Relaxed crystal structures

CsTlCaO3 (Cmcm), relaxed in r2SCAN0:
{"group": "Cmcm", "cell": {"a": 6.082, "b": 11.736, "c": 6.106}, "sites": [["Cs", "4c", 0, 0.2488, 0.25], ["Tl", "4c", 0, 0.934, 0.25], ["Ca", "4c", 0, 0.5696, 0.25], ["O", "4c", 0, 0.7562, 0.25], ["O", "8e", 0.2425, 0, 0]]}

Li3Ca2SbO6 (C2/m), relaxed in r2SCAN0:
{"group": "C2/m", "cell": {"a": 5.531, "b": 10.033, "c": 5.203, "beta": 108.37}, "sites": [["Li", "2a", 0, 0, 0], ["Li", "4g", 0, 0.3758, 0], ["Ca", "4h", 0, 0.1701, 0.5], ["Sb", "2d", 0, 0.5, 0.5], ["O", "4i", 0.2728, 0, 0.7308], ["O", "8j", 0.2106, 0.3597, 0.7347]]}

CaHgO2 (R-3m), relaxed in r2SCAN0:
{"group": "R-3m", "cell": {"a": 3.564, "c": 18.623}, "sites": [["Ca", "3a", 0, 0, 0], ["Hg", "3b", 0, 0, 0.5], ["O", "6c", 0, 0, 0.3954]]}

CaCdO2 (P4/mmm), relaxed in r2SCAN0:
{"group": "P4/mmm", "cell": {"a": 3.34, "c": 4.709}, "sites": [["Ca", "1a", 0, 0, 0], ["Cd", "1d", 0.5, 0.5, 0.5], ["O", "1b", 0, 0, 0.5], ["O", "1c", 0.5, 0.5, 0]]}

KCaBO3 (C2/c), relaxed in r2SCAN0:
{"group": "C2/c", "cell": {"a": 5.445, "b": 9.438, "c": 6.206, "beta": 92.28}, "sites": [["K", "4e", 0, 0.3332, 0.25], ["Ca", "4a", 0, 0, 0], ["B", "4e", 0, 0.6666, 0.25], ["O", "4e", 0, 0.8126, 0.25], ["O", "8f", 0.2183, 0.4064, 0.7383]]}

K3Ca2SbO6 (C2/m), relaxed in r2SCAN0:
{"group": "C2/m", "cell": {"a": 5.825, "b": 10.074, "c": 6.389, "beta": 107.82}, "sites": [["K", "2a", 0, 0, 0], ["K", "4g", 0, 0.3296, 0], ["Ca", "4h", 0, 0.1665, 0.5], ["Sb", "2d", 0, 0.5, 0.5], ["O", "4i", 0.2744, 0, 0.6842], ["O", "8j", 0.2057, 0.3558, 0.6837]]}

Ca2MgO3 (P-3m1), relaxed in r2SCAN0:
{"group": "P-3m1", "cell": {"a": 3.243, "c": 7.966}, "sites": [["Ca", "2d", "1/3", "2/3", 0.3229], ["Mg", "1a", 0, 0, 0], ["O", "1b", 0, 0, 0.5], ["O", "2d", "1/3", "2/3", 0.8538]]}

Ca3MgO4 (Cmmm), relaxed in r2SCAN0:
{"group": "Cmmm", "cell": {"a": 6.576, "b": 9.289, "c": 3.289}, "sites": [["Ca", "2a", 0, 0, 0], ["Ca", "4f", 0.25, 0.25, 0.5], ["Mg", "2b", 0.5, 0, 0], ["O", "4h", 0.2642, 0, 0.5], ["O", "4i", 0, 0.258, 0]]}

CaO (Fm-3m), relaxed in r2SCAN0:
{"group": "Fm-3m", "cell": {"a": 4.78}, "sites": [["Ca", "4a", 0, 0, 0], ["O", "4b", 0.5, 0.5, 0.5]]}

SrCaO2 (P4/mmm), relaxed in r2SCAN0:
{"group": "P4/mmm", "cell": {"a": 3.519, "c": 4.974}, "sites": [["Sr", "1a", 0, 0, 0], ["Ca", "1d", 0.5, 0.5, 0.5], ["O", "1b", 0, 0, 0.5], ["O", "1c", 0.5, 0.5, 0]]}

Ca3CdO4 (Cmmm), relaxed in r2SCAN0:
{"group": "Cmmm", "cell": {"a": 6.689, "b": 9.492, "c": 3.367}, "sites": [["Ca", "2a", 0, 0, 0], ["Ca", "4f", 0.25, 0.25, 0.5], ["Cd", "2b", 0.5, 0, 0], ["O", "4h", 0.2489, 0, 0.5], ["O", "4i", 0, 0.2482, 0]]}

CaB2O4 (Pbcn), relaxed in r2SCAN0:
{"group": "Pbcn", "cell": {"a": 11.56, "b": 4.262, "c": 6.179}, "sites": [["Ca", "4c", 0, 0.274, 0.25], ["B", "8d", 0.1925, 0.8291, 0.1259], ["O", "8d", 0.0867, 0.7287, 0.0904], ["O", "8d", 0.2083, 0.1518, 0.149]]}
